Relaxed surfaces of PdSe (P42/mmc)

Miller indices refer to the conventional cell with roughly a = 3.7 Å, c = 6.5 Å. A slab's termination, or an adsorbate's site, needn't be the most stable one. Unless it was free, the lattice is the bulk crystal's, which may come from another functional.

A (110) slab (8 Pd and 8 Se atoms), relaxed in r2SCAN:
16
Lattice="5.1956 0 0 0 6.4811 0 0 0 24.6712" pbc="T T F"
Se 2.546 1.627 8.348
Se 2.546 4.854 8.348
Pd 4.099 3.241 9.103
Pd 3.649 0 9.745
Pd 1.409 3.241 9.82
Se 5.165 1.616 11.037
Se 5.165 4.865 11.037
Pd 1.418 0 12.174
Pd 4.016 3.241 12.497
Se 2.567 1.625 13.634
Se 2.567 4.856 13.634
Pd 4.007 0 14.851
Pd 1.051 3.241 14.926
Pd 1.501 0 15.568
Se 5.144 1.614 16.323
Se 5.144 4.867 16.323

A (110) slab with H added as an adsorbate (1 H, 16 Pd and 16 Se atoms), relaxed in r2SCAN with the first 18 atoms held:
33
Lattice="5.1956 6.4811 0 -5.1956 6.4811 0 0 0 24.6712" pbc="T T F"
Se -2.649 4.854 7.098
Se 2.546 4.854 7.098
Se -2.649 8.108 7.098
Se 2.546 8.108 7.098
Pd -1.097 3.241 7.853
Pd -1.097 9.722 7.853
Pd -1.547 6.481 8.495
Pd 3.649 6.481 8.495
Pd 1.409 3.241 8.57
Pd 1.409 9.722 8.57
Se -0.031 1.616 9.787
Se -0.031 4.865 9.787
Se -0.031 8.097 9.787
Se -0.031 11.347 9.787
Pd -3.777 6.481 10.924
Pd 1.418 6.481 10.924
Pd -1.18 3.241 11.247
Pd -1.18 9.722 11.247
Se 2.576 4.849 12.361
Se -2.632 4.871 12.444
Se -2.63 8.122 12.359
Se 2.551 8.102 12.45
H -0.045 3.25 12.481
Pd 1.151 3.249 13.67
Pd 3.927 6.416 13.671
Pd -1.263 6.564 13.664
Pd 0.947 9.73 13.799
Pd -3.722 6.078 14.456
Pd 1.473 6.916 14.472
Se 0.105 1.493 15.063
Se 0.112 5.01 15.06
Se -0.336 8.226 15.196
Se -0.326 11.242 15.194

A (110) slab with H added as an adsorbate (1 H, 16 Pd and 16 Se atoms), relaxed in r2SCAN with the first 18 atoms held:
33
Lattice="5.1956 6.4811 0 -5.1956 6.4811 0 0 0 24.6712" pbc="T T F"
Se -2.649 4.854 7.098
Se 2.546 4.854 7.098
Se -2.649 8.108 7.098
Se 2.546 8.108 7.098
Pd -1.097 3.241 7.853
Pd -1.097 9.722 7.853
Pd -1.547 6.481 8.495
Pd 3.649 6.481 8.495
Pd 1.409 3.241 8.57
Pd 1.409 9.722 8.57
Se -0.031 1.616 9.787
Se -0.031 4.865 9.787
Se -0.031 8.097 9.787
Se -0.031 11.347 9.787
Pd -3.777 6.481 10.924
Pd 1.418 6.481 10.924
Pd -1.18 3.241 11.247
Pd -1.18 9.722 11.247
Se -2.575 4.863 12.411
Se 2.61 4.865 12.408
Se 2.535 8.127 12.358
Se -2.681 8.155 12.364
Pd 1.005 9.831 13.624
Pd 3.922 6.476 13.697
Pd -1.328 6.57 13.712
Pd 1.095 3.434 13.762
Pd -3.88 7.091 14.298
Pd 1.436 7.112 14.425
Se -0.562 2.077 15.007
Se 0.187 5.229 15.14
Se -0.403 8.437 15.057
Se 0.171 11.58 15.054
H 0.076 1.83 16.327

A (110) slab (16 Pd and 16 Se atoms), relaxed in r2SCAN with the first 18 atoms held:
32
Lattice="5.1956 6.4811 0 -5.1956 6.4811 0 0 0 24.6712" pbc="T T F"
Se -2.649 4.854 7.098
Se 2.546 4.854 7.098
Se -2.649 8.108 7.098
Se 2.546 8.108 7.098
Pd -1.097 3.241 7.853
Pd -1.097 9.722 7.853
Pd -1.547 6.481 8.495
Pd 3.649 6.481 8.495
Pd 1.409 3.241 8.57
Pd 1.409 9.722 8.57
Se -0.031 1.616 9.787
Se -0.031 4.865 9.787
Se -0.031 8.097 9.787
Se -0.031 11.347 9.787
Pd -3.777 6.481 10.924
Pd 1.418 6.481 10.924
Pd -1.18 3.241 11.247
Pd -1.18 9.722 11.247
Se 2.561 4.836 12.359
Se -2.6 4.862 12.406
Se -2.632 8.123 12.361
Se 2.593 8.102 12.402
Pd 1.148 3.239 13.642
Pd 3.971 6.409 13.614
Pd -1.219 6.551 13.618
Pd 0.972 9.725 13.754
Pd -3.687 6.096 14.404
Pd 1.517 6.874 14.409
Se 0.127 1.493 15.013
Se 0.137 4.991 15.015
Se -0.267 8.195 15.152
Se -0.271 11.251 15.152

A (110) slab with CO added as an adsorbate (1 C, 1 O, 16 Pd and 16 Se atoms), relaxed in r2SCAN with the first 18 atoms held:
34
Lattice="5.1956 6.4811 0 -5.1956 6.4811 0 0 0 24.6712" pbc="T T F"
Se -2.649 4.854 7.098
Se 2.546 4.854 7.098
Se -2.649 8.108 7.098
Se 2.546 8.108 7.098
Pd -1.097 3.241 7.853
Pd -1.097 9.722 7.853
Pd -1.547 6.481 8.495
Pd 3.649 6.481 8.495
Pd 1.409 3.241 8.57
Pd 1.409 9.722 8.57
Se -0.031 1.616 9.787
Se -0.031 4.865 9.787
Se -0.031 8.097 9.787
Se -0.031 11.347 9.787
Pd -3.777 6.481 10.924
Pd 1.418 6.481 10.924
Pd -1.18 3.241 11.247
Pd -1.18 9.722 11.247
Se -2.692 4.822 12.402
Se 2.627 4.898 12.364
Se -2.692 8.14 12.402
Se 2.63 8.062 12.364
Pd 1.025 3.353 13.568
Pd 1.02 9.61 13.568
Pd 4.199 6.479 13.65
Pd -1.517 6.482 13.791
Pd 1.479 6.486 14.199
Se -0.318 1.922 14.931
Se -0.312 11.044 14.937
Se -0.085 4.938 15.058
Se -0.089 8.028 15.059
Pd -4.141 6.487 15.409
C -3.017 6.482 16.915
O -2.353 6.478 17.839

A (110) slab with CO added as an adsorbate (1 C, 1 O, 16 Pd and 16 Se atoms), relaxed in r2SCAN with the first 18 atoms held:
34
Lattice="5.1956 6.4811 0 -5.1956 6.4811 0 0 0 24.6712" pbc="T T F"
Se -2.649 4.854 7.098
Se 2.546 4.854 7.098
Se -2.649 8.108 7.098
Se 2.546 8.108 7.098
Pd -1.097 3.241 7.853
Pd -1.097 9.722 7.853
Pd -1.547 6.481 8.495
Pd 3.649 6.481 8.495
Pd 1.409 3.241 8.57
Pd 1.409 9.722 8.57
Se -0.031 1.616 9.787
Se -0.031 4.865 9.787
Se -0.031 8.097 9.787
Se -0.031 11.347 9.787
Pd -3.777 6.481 10.924
Pd 1.418 6.481 10.924
Pd -1.18 3.241 11.247
Pd -1.18 9.722 11.247
Se -2.671 4.811 12.418
Se 2.548 4.837 12.355
Se -2.594 8.078 12.385
Se 2.624 8.076 12.384
Pd 1.138 3.163 13.589
Pd 4.075 6.382 13.566
Pd 0.982 9.657 13.675
Pd -1.373 6.445 13.76
Pd 1.483 6.628 14.24
Se 0.211 1.408 14.98
Se 0.092 4.862 15.023
Se -0.145 8.072 15.128
Se -0.263 11.214 15.071
Pd -3.457 6.053 15.489
C -2.676 4.605 16.47
O -2.413 3.765 17.189

A (110) slab (16 Pd and 16 Se atoms), relaxed in r2SCAN with the first 18 atoms held:
32
Lattice="5.1956 6.4811 0 -5.1956 6.4811 0 0 0 24.6712" pbc="T T F"
Se -2.649 4.854 7.098
Se 2.546 4.854 7.098
Se -2.649 8.108 7.098
Se 2.546 8.108 7.098
Pd -1.097 3.241 7.853
Pd -1.097 9.722 7.853
Pd -1.547 6.481 8.495
Pd 3.649 6.481 8.495
Pd 1.409 3.241 8.57
Pd 1.409 9.722 8.57
Se -0.031 1.616 9.787
Se -0.031 4.865 9.787
Se -0.031 8.097 9.787
Se -0.031 11.347 9.787
Pd -3.777 6.481 10.924
Pd 1.418 6.481 10.924
Pd -1.18 3.241 11.247
Pd -1.18 9.722 11.247
Se -2.676 4.812 12.36
Se 2.515 4.807 12.361
Se -2.571 8.09 12.405
Se 2.624 8.095 12.406
Pd -1.24 6.409 13.625
Pd 3.953 6.407 13.62
Pd 1.038 3.102 13.677
Pd 1.049 9.589 13.679
Pd 1.504 5.948 14.463
Pd -3.703 5.968 14.454
Se -0.318 4.593 15.045
Se -0.317 11.074 15.047
Se 0.128 1.344 15.078
Se 0.15 7.821 15.077
